Relaxed structures: ZrO

In ZrO, one Zr atom in 18 (6-fold site) was replaced by Ag or In. All runs used one cell of 36 atoms, in which the atoms and the lattice relaxed.

ZrO (P-62m), relaxed in HISS:
{"group": "P-62m", "cell": {"a": 5.252, "c": 3.174}, "sites": [["O", "3f", 0, 0.5937, 0], ["Zr", "1a", 0, 0, 0], ["Zr", "2d", "1/3", "2/3", 0.5]]}

Ag substituting for Zr (6-fold site) in ZrO (P-62m), 1 in 18, relaxed in r2SCAN:
{"group": "R3", "cell": {"a": 9.212, "c": 19.082}, "sites": [["Ag", "3a", 0, 0, 0.4168], ["O", "9b", 0.1901, 0.458, 0.1718], ["O", "9b", 0.191, 0.457, 0.995], ["O", "9b", 0.1976, 0.0649, 0.0005], ["O", "9b", 0.1982, 0.4668, 0.3334], ["O", "9b", 0.1991, 0.0658, 0.1672], ["O", "9b", 0.1993, 0.0654, 0.8322], ["Zr", "3a", 0, 0, 0.0839], ["Zr", "3a", 0, 0, 0.2511], ["Zr", "3a", 0, 0, 0.5828], ["Zr", "3a", 0, 0, 0.7494], ["Zr", "3a", 0, 0, 0.9162], ["Zr", "9b", 0.0006, 0.3378, 0.75], ["Zr", "9b", 0.0016, 0.6675, 0.9993], ["Zr", "9b", 0.0025, 0.6679, 0.1673], ["Zr", "9b", 0.0036, 0.336, 0.5833]]}

Ag substituting for Zr (6-fold site) in ZrO (P-62m), 1 in 18, relaxed in PBEsol:
{"group": "R3", "cell": {"a": 9.152, "c": 18.905}, "sites": [["Ag", "3a", 0, 0, 0.7502], ["O", "9b", 0.1906, 0.4579, 0.5058], ["O", "9b", 0.1916, 0.4573, 0.3279], ["O", "9b", 0.1972, 0.0641, 0.3338], ["O", "9b", 0.1981, 0.4666, 0.6669], ["O", "9b", 0.1989, 0.065, 0.5005], ["O", "9b", 0.1992, 0.0653, 0.1652], ["Zr", "3a", 0, 0, 0.0826], ["Zr", "3a", 0, 0, 0.2493], ["Zr", "3a", 0, 0, 0.4172], ["Zr", "3a", 0, 0, 0.5843], ["Zr", "3a", 0, 0, 0.9165], ["Zr", "9b", 0.0014, 0.6678, 0.3329], ["Zr", "9b", 0.0019, 0.6679, 0.5004], ["Zr", "9b", 0.0041, 0.3365, 0.9167], ["Zr", "9b", 0.0048, 0.3341, 0.4167]]}

Ag substituting for Zr (6-fold site) in ZrO (P-62m), 1 in 18, relaxed in r2SCAN+rVV10:
{"group": "R3", "cell": {"a": 9.184, "c": 19.048}, "sites": [["Ag", "3a", 0, 0, 0.75], ["O", "9b", 0.1902, 0.4586, 0.5051], ["O", "9b", 0.191, 0.4576, 0.3283], ["O", "9b", 0.1974, 0.0644, 0.3338], ["O", "9b", 0.198, 0.467, 0.6668], ["O", "9b", 0.1989, 0.0652, 0.5005], ["O", "9b", 0.1992, 0.0651, 0.1655], ["Zr", "3a", 0, 0, 0.0828], ["Zr", "3a", 0, 0, 0.2495], ["Zr", "3a", 0, 0, 0.4173], ["Zr", "3a", 0, 0, 0.5844], ["Zr", "3a", 0, 0, 0.9162], ["Zr", "9b", 0.0003, 0.3378, 0.0833], ["Zr", "9b", 0.0016, 0.6675, 0.3327], ["Zr", "9b", 0.0025, 0.668, 0.5006], ["Zr", "9b", 0.0037, 0.336, 0.9167]]}

Ag substituting for Zr (6-fold site) in ZrO (P-62m), 1 in 18, relaxed in HSE06:
{"group": "R3", "cell": {"a": 9.173, "c": 18.994}, "sites": [["Ag", "3a", 0, 0, 0.4168], ["O", "9b", 0.1899, 0.4576, 0.1717], ["O", "9b", 0.1905, 0.4566, 0.995], ["O", "9b", 0.1975, 0.0647, 0.0003], ["O", "9b", 0.1982, 0.4667, 0.3335], ["O", "9b", 0.1988, 0.0654, 0.1672], ["O", "9b", 0.1994, 0.4671, 0.499], ["Zr", "3a", 0, 0, 0.0838], ["Zr", "3a", 0, 0, 0.2511], ["Zr", "3a", 0, 0, 0.5827], ["Zr", "3a", 0, 0, 0.7495], ["Zr", "3a", 0, 0, 0.9161], ["Zr", "9b", 0.0015, 0.6677, 0.9991], ["Zr", "9b", 0.0015, 0.3385, 0.75], ["Zr", "9b", 0.0023, 0.6682, 0.1676], ["Zr", "9b", 0.0034, 0.3355, 0.5833]]}

Ag substituting for Zr (6-fold site) in ZrO (P-62m), 1 in 18, relaxed in HISS:
{"group": "R3", "cell": {"a": 9.148, "c": 19.023}, "sites": [["Ag", "3a", 0, 0, 0.4165], ["O", "9b", 0.1894, 0.4582, 0.1713], ["O", "9b", 0.1899, 0.457, 0.9954], ["O", "9b", 0.1972, 0.0641, 0.0004], ["O", "9b", 0.198, 0.467, 0.3334], ["O", "9b", 0.1984, 0.0648, 0.1671], ["O", "9b", 0.199, 0.4674, 0.4991], ["Zr", "3a", 0, 0, 0.0838], ["Zr", "3a", 0, 0, 0.2512], ["Zr", "3a", 0, 0, 0.5826], ["Zr", "3a", 0, 0, 0.7495], ["Zr", "3a", 0, 0, 0.9163], ["Zr", "9b", 0.0014, 0.668, 0.9987], ["Zr", "9b", 0.002, 0.3389, 0.7501], ["Zr", "9b", 0.0024, 0.6683, 0.1678], ["Zr", "9b", 0.0032, 0.3352, 0.5834]]}

In substituting for Zr (6-fold site) in ZrO (P-62m), 1 in 18, relaxed in r2SCAN:
{"group": "R3", "cell": {"a": 9.19, "c": 19.313}, "sites": [["In", "3a", 0, 0, 0.7504], ["O", "9b", 0.1906, 0.4591, 0.5092], ["O", "9b", 0.1913, 0.4569, 0.3247], ["O", "9b", 0.1975, 0.064, 0.3342], ["O", "9b", 0.1986, 0.466, 0.6677], ["O", "9b", 0.1992, 0.4668, 0.1661], ["O", "9b", 0.1996, 0.0662, 0.1647], ["Zr", "3a", 0, 0, 0.083], ["Zr", "3a", 0, 0, 0.2492], ["Zr", "3a", 0, 0, 0.4168], ["Zr", "3a", 0, 0, 0.5817], ["Zr", "3a", 0, 0, 0.9192], ["Zr", "9b", 0.0002, 0.6651, 0.9992], ["Zr", "9b", 0.0025, 0.6679, 0.5008], ["Zr", "9b", 0.0041, 0.3374, 0.9166], ["Zr", "9b", 0.0058, 0.3371, 0.4166]]}

In substituting for Zr (6-fold site) in ZrO (P-62m), 1 in 18, relaxed in PBEsol:
{"group": "R3", "cell": {"a": 9.136, "c": 19.136}, "sites": [["In", "3a", 0, 0, 0.7503], ["O", "9b", 0.1903, 0.4591, 0.509], ["O", "9b", 0.1913, 0.457, 0.3248], ["O", "9b", 0.1972, 0.0635, 0.3343], ["O", "9b", 0.1981, 0.4661, 0.6677], ["O", "9b", 0.1988, 0.4667, 0.166], ["O", "9b", 0.199, 0.0655, 0.1647], ["Zr", "3a", 0, 0, 0.0829], ["Zr", "3a", 0, 0, 0.2493], ["Zr", "3a", 0, 0, 0.4169], ["Zr", "3a", 0, 0, 0.5816], ["Zr", "3a", 0, 0, 0.9192], ["Zr", "9b", 0.0002, 0.6652, 0.9994], ["Zr", "9b", 0.0025, 0.6676, 0.5007], ["Zr", "9b", 0.0045, 0.3378, 0.9166], ["Zr", "9b", 0.0057, 0.3369, 0.4167]]}

In substituting for Zr (6-fold site) in ZrO (P-62m), 1 in 18, relaxed in r2SCAN+rVV10:
{"group": "R3", "cell": {"a": 9.164, "c": 19.264}, "sites": [["In", "3a", 0, 0, 0.7504], ["O", "9b", 0.1907, 0.4597, 0.5089], ["O", "9b", 0.1914, 0.4576, 0.325], ["O", "9b", 0.1972, 0.0635, 0.3342], ["O", "9b", 0.1983, 0.4662, 0.6677], ["O", "9b", 0.1988, 0.467, 0.1661], ["O", "9b", 0.1992, 0.0657, 0.1647], ["Zr", "3a", 0, 0, 0.083], ["Zr", "3a", 0, 0, 0.2492], ["Zr", "3a", 0, 0, 0.4168], ["Zr", "3a", 0, 0, 0.5817], ["Zr", "3a", 0, 0, 0.9192], ["Zr", "9b", 0, 0.3293, 0.2499], ["Zr", "9b", 0.0003, 0.6653, 0.9993], ["Zr", "9b", 0.0024, 0.6678, 0.5008], ["Zr", "9b", 0.006, 0.3372, 0.4166]]}

In substituting for Zr (6-fold site) in ZrO (P-62m), 1 in 18, relaxed in HSE06:
{"group": "R3", "cell": {"a": 9.154, "c": 19.211}, "sites": [["In", "3a", 0, 0, 0.4169], ["O", "9b", 0.1903, 0.459, 0.1759], ["O", "9b", 0.1912, 0.4562, 0.9913], ["O", "9b", 0.1975, 0.0642, 0.001], ["O", "9b", 0.1985, 0.4661, 0.3345], ["O", "9b", 0.1994, 0.4666, 0.8327], ["O", "9b", 0.1996, 0.0663, 0.8313], ["Zr", "3a", 0, 0, 0.0835], ["Zr", "3a", 0, 0, 0.2484], ["Zr", "3a", 0, 0, 0.586], ["Zr", "3a", 0, 0, 0.7497], ["Zr", "3a", 0, 0, 0.9159], ["Zr", "9b", 0.0001, 0.3293, 0.9166], ["Zr", "9b", 0.0005, 0.6656, 0.6657], ["Zr", "9b", 0.003, 0.668, 0.1675], ["Zr", "9b", 0.0058, 0.337, 0.0834]]}
